Relaxed point defects in Ta4GaC2 (Cmcm)

Each is one defect in a periodic cell, named by the atoms that it adds and removes. Nearby atoms may have rearranged, and its site needn't be the most stable one. Unless it was free, the lattice is the bulk crystal's, which may come from another functional.

One interstitial O atom (C20Ga10OTa40), relaxed in r2SCAN with the lattice free:
71
Lattice="8.173 -5.312 0 8.173 5.312 0 0 0 11.1406" pbc="T T T"
Ta 3.272 0.013 0.068
C 4.915 -1.465 0.684
C 8.19 -1.456 0.68
C 9.801 3.847 0.684
C 6.526 3.856 0.68
C 11.444 -1.407 0.759
Ta 6.56 -2.807 1.203
Ta 9.828 -2.798 1.23
Ta 4.888 2.514 1.23
Ta 8.156 2.505 1.203
Ta 11.444 2.497 1.211
Ga 8.186 -4.206 2.78
Ta 1.627 -0.904 2.78
Ta 4.916 -0.904 2.78
Ta 8.173 -0.88 2.78
Ta 14.716 -0.88 2.78
Ta 11.444 -0.802 2.78
Ga 3.272 1.075 2.78
Ga 6.53 1.107 2.78
Ga 9.782 1.137 2.78
Ga 13.107 1.137 2.78
Ta 9.828 -2.798 4.329
Ta 4.888 2.514 4.329
Ta 11.444 2.497 4.348
Ta 6.56 -2.807 4.356
Ta 8.156 2.505 4.356
C 11.444 -1.407 4.801
C 4.915 -1.465 4.875
C 8.19 -1.456 4.88
C 9.801 3.847 4.875
C 6.526 3.856 4.88
Ta 3.272 0.013 5.491
Ta 6.545 -0.01 5.57
Ta 9.811 0.017 5.562
Ta 13.078 0.017 5.562
Ta 8.171 5.302 5.57
C 6.556 -3.854 6.24
C 9.829 -3.898 6.227
C 4.887 1.414 6.227
C 8.16 1.458 6.24
C 11.444 1.468 6.243
Ta 11.444 -2.421 6.693
Ta 4.928 -2.497 6.764
Ta 8.244 -2.531 6.758
Ta 6.472 2.781 6.758
Ta 9.788 2.816 6.764
Ga 3.272 -1.204 8.35
Ga 6.643 -1.21 8.35
Ga 9.786 -1.039 8.35
Ga 13.103 -1.039 8.35
Ta 1.564 0.729 8.35
Ta 4.979 0.729 8.35
Ta 8.143 0.938 8.35
Ta 11.444 0.929 8.35
Ta 14.746 0.938 8.35
O 3.272 1.775 8.35
Ga 8.073 4.102 8.35
Ta 4.928 -2.497 9.936
Ta 8.244 -2.531 9.943
Ta 6.472 2.781 9.943
Ta 9.788 2.816 9.936
Ta 11.444 -2.421 10.007
C 6.556 -3.854 10.46
C 9.829 -3.898 10.473
C 4.887 1.414 10.473
C 8.16 1.458 10.46
C 11.444 1.468 10.458
Ta 6.545 -0.01 11.13
Ta 9.811 0.017 11.138
Ta 13.078 0.017 11.138
Ta 8.171 5.302 11.13
